Relaxed structures: Pm-3m TmIn3(110) on F-43m ZnS(110)

2 cells of TmIn3(110) on 3 of ZnS(110), with [1-10] along [1-1-2]; the film is strained by +2.1% and +2.1% in the plane and −1.2% along its normal. The learned potential PET-MAD placed the film on the substrate, for up to three pairs of terminations. DFT then relaxed up to 6 Å on each side of the interface, with the rest of the substrate held and the rest of the film rigid, and the same atoms of each slab alone.

The interface (24 In, 30 S, 8 Tm and 30 Zn atoms), relaxed in r2SCAN+rVV10:
92
Lattice="3.7975 5.3705 0 -7.595 5.3705 0 0 0 44.8" pbc="T T F"
S -3.799 4.121 7.008
S -0.002 4.121 7.008
S -3.799 9.491 7.008
Zn -1.902 3.067 7.574
Zn 1.896 3.067 7.574
Zn -1.902 8.438 7.574
Zn -3.796 5.366 8.949
Zn 0.002 5.366 8.949
Zn -3.796 10.737 8.949
S -1.898 1.343 9.05
S -5.695 6.714 9.05
S -1.898 6.714 9.05
S -3.796 4.047 10.907
S 0.001 4.047 10.907
S -3.796 9.418 10.907
Zn -1.898 2.696 10.956
Zn 1.9 2.696 10.956
Zn -1.898 8.066 10.956
Zn 0 0 12.827
S -1.899 1.343 12.827
Zn -3.798 5.37 12.827
Zn 0 5.37 12.827
S -5.696 6.713 12.827
S -1.899 6.713 12.827
Zn -1.899 2.685 14.726
Zn 1.899 2.685 14.726
S -3.797 4.028 14.726
S 0 4.028 14.726
Zn -1.899 8.056 14.726
S -3.798 9.398 14.726
Zn 0 0 16.625
S -1.899 1.343 16.625
Zn -3.798 5.37 16.625
Zn 0 5.37 16.625
S -5.696 6.713 16.625
S -1.899 6.713 16.625
Zn -1.899 2.685 18.523
Zn 1.899 2.685 18.523
S -3.797 4.028 18.523
S 0 4.028 18.523
Zn -1.899 8.056 18.523
S -3.798 9.398 18.523
S -1.896 1.341 20.438
Zn -7.578 5.382 20.395
Zn -3.783 5.383 20.424
Zn -0.003 5.367 20.434
S -5.685 6.726 20.421
S -1.883 6.727 20.425
Zn -1.9 2.7 22.334
Zn 1.886 2.712 22.327
S -0.018 4.041 22.338
Zn -1.806 8.045 22.339
S -3.748 9.36 22.276
S -3.757 4.08 22.357
Zn 0.122 0.293 23.782
Zn -3.818 5.445 24.24
S 1.894 6.629 24.232
S -1.785 6.787 24.272
S -5.679 6.882 24.268
Zn -0.026 5.119 24.437
In 0.155 3.279 26.48
Tm -1.65 8.192 26.571
Tm 2.006 5.882 26.721
In -3.669 5.426 26.814
In -4.566 8.39 27.872
In -6.488 5.649 27.987
In -2.66 3.025 28.227
In -0.781 5.729 28.229
Tm 0.245 3.011 29.675
In -1.763 8.428 29.747
In 2.154 5.699 29.796
Tm -3.644 5.759 29.811
In -2.652 3.04 31.313
In -6.445 5.735 31.291
In -0.731 5.72 31.317
In -4.561 8.416 31.275
In 0.199 3.041 32.927
In -3.598 5.727 32.927
Tm 2.098 5.727 32.927
Tm -1.699 8.412 32.927
In -2.672 3.011 34.55
In -6.47 5.696 34.55
In -0.73 5.753 34.549
In -4.528 8.438 34.549
Tm 0.194 3.034 36.093
Tm -3.604 5.719 36.093
In 2.093 5.725 36.42
In -1.704 8.41 36.42
In -2.691 2.987 37.706
In -6.489 5.673 37.706
In -0.72 5.775 37.705
In -4.517 8.461 37.705

The strained slab of Pm-3m TmIn3(110) alone (24 In and 8 Tm atoms), relaxed in r2SCAN+rVV10:
32
Lattice="3.7975 5.3705 0 -7.595 5.3705 0 0 0 25.6" pbc="T T F"
In 0.233 3.068 7.217
In -3.564 5.753 7.217
Tm 2.132 5.752 7.502
Tm -1.666 8.438 7.502
In -2.588 3.105 8.749
In -6.386 5.79 8.749
In -0.743 5.715 8.75
In -4.54 8.4 8.75
Tm 0.234 3.068 10.52
Tm -3.563 5.753 10.52
In 2.133 5.753 10.527
In -1.665 8.439 10.527
In -2.612 3.071 12.02
In -6.409 5.756 12.02
In -0.717 5.75 12.02
In -4.515 8.435 12.02
In 0.236 3.069 13.662
In -3.562 5.755 13.662
Tm 2.134 5.755 13.662
Tm -1.663 8.44 13.662
In -2.636 3.039 15.285
In -6.433 5.724 15.285
In -0.694 5.781 15.284
In -4.492 8.466 15.284
Tm 0.23 3.062 16.828
Tm -3.568 5.747 16.828
In 2.13 5.753 17.155
In -1.668 8.438 17.155
In -2.655 3.015 18.441
In -6.452 5.7 18.441
In -0.683 5.803 18.44
In -4.481 8.488 18.44

The interface (24 In, 30 S, 8 Tm and 30 Zn atoms), relaxed in r2SCAN+rVV10:
92
Lattice="3.7975 5.3705 0 -7.595 5.3705 0 0 0 44.8" pbc="T T F"
S -3.799 4.121 6.99
S -0.002 4.121 6.99
S -3.799 9.491 6.99
Zn -1.902 3.067 7.555
Zn 1.896 3.067 7.555
Zn -1.902 8.438 7.555
Zn -3.796 5.366 8.93
Zn 0.002 5.366 8.93
Zn -3.796 10.737 8.93
S -1.898 1.343 9.031
S -5.695 6.714 9.031
S -1.898 6.714 9.031
Zn -1.898 2.696 10.938
Zn 1.9 2.696 10.938
S -3.796 4.047 10.888
S 0.001 4.047 10.888
Zn -1.898 8.066 10.938
S -3.796 9.418 10.888
Zn 0 0 12.808
S -1.899 1.343 12.808
Zn -3.798 5.37 12.808
Zn 0 5.37 12.808
S -5.696 6.713 12.808
S -1.899 6.713 12.808
Zn -1.899 2.685 14.707
Zn 1.899 2.685 14.707
S -3.797 4.028 14.707
S 0 4.028 14.707
Zn -1.899 8.056 14.707
S -3.798 9.398 14.707
Zn 0 0 16.606
S -1.899 1.343 16.606
Zn -3.798 5.37 16.606
Zn 0 5.37 16.606
S -5.696 6.713 16.606
S -1.899 6.713 16.606
Zn -1.899 2.685 18.505
Zn 1.899 2.685 18.505
S -3.797 4.028 18.505
S 0 4.028 18.505
Zn -1.899 8.056 18.505
S -3.798 9.398 18.505
Zn -7.581 5.383 20.399
Zn -3.786 5.373 20.384
Zn -0.024 5.367 20.402
S -5.679 6.724 20.403
S -1.901 6.735 20.434
S 1.887 6.688 20.389
Zn -1.899 2.596 22.329
Zn 1.926 2.769 22.264
S -3.772 3.986 22.283
S -0.042 3.977 22.267
S -3.767 9.442 22.311
Zn -1.907 8.055 22.383
Zn -3.722 5.672 23.774
S -5.666 6.781 24.142
Zn -0.114 5.28 24.17
S 1.84 6.574 24.177
S -1.879 6.817 24.345
Zn -3.771 10.721 24.284
In -0.812 4.152 26.518
In -2.93 9.581 26.514
In -4.825 7.108 26.634
In 1.112 7.143 26.667
In -3.848 4.387 27.612
In 0.055 1.584 27.976
Tm -1.875 6.986 28.052
Tm 1.889 4.348 28.218
In -0.996 4.265 29.605
In -2.826 9.683 29.647
In -4.734 7.007 29.777
In 0.918 6.973 29.771
Tm -3.816 4.295 31.166
In -1.906 6.972 31.238
Tm -0.013 1.622 31.252
In 1.888 4.307 31.297
In -0.965 4.297 32.864
In -4.763 6.982 32.864
In 0.934 6.982 32.864
In -2.864 9.668 32.864
In -0.021 1.611 34.433
In -3.818 4.296 34.433
Tm 1.883 4.293 34.419
Tm -1.914 6.978 34.419
In -0.933 4.343 36.199
In 0.896 6.934 36.198
In -4.731 7.028 36.199
In -2.901 9.619 36.198
Tm -0.02 1.609 37.516
Tm -3.818 4.294 37.516
In 1.883 4.296 37.75
In -1.914 6.981 37.75

The strained slab of Pm-3m TmIn3(110) alone (24 In and 8 Tm atoms), relaxed in r2SCAN+rVV10:
32
Lattice="3.7975 5.3705 0 -7.595 5.3705 0 0 0 25.6" pbc="T T F"
In -0.955 4.276 7.23
In -4.752 6.961 7.23
In 0.95 6.969 7.229
In -2.848 9.654 7.229
In -0.002 1.595 8.48
In -3.8 4.28 8.48
Tm 1.897 4.28 8.839
Tm -1.9 6.966 8.839
In -0.963 4.264 10.364
In -4.76 6.949 10.364
In 0.961 6.985 10.363
In -2.836 9.67 10.363
Tm 0 1.597 11.911
Tm -3.797 4.283 11.911
In 1.899 4.283 11.931
In -1.899 6.968 11.931
In -0.948 4.284 13.551
In -4.745 6.97 13.551
In 0.951 6.97 13.551
In -2.846 9.655 13.551
In -0.003 1.598 15.12
In -3.8 4.284 15.12
Tm 1.901 4.28 15.106
Tm -1.897 6.965 15.106
In -0.915 4.33 16.885
In 0.914 6.921 16.885
In -4.713 7.015 16.885
In -2.884 9.606 16.885
Tm -0.003 1.596 18.202
Tm -3.8 4.282 18.202
In 1.901 4.283 18.437
In -1.897 6.969 18.437
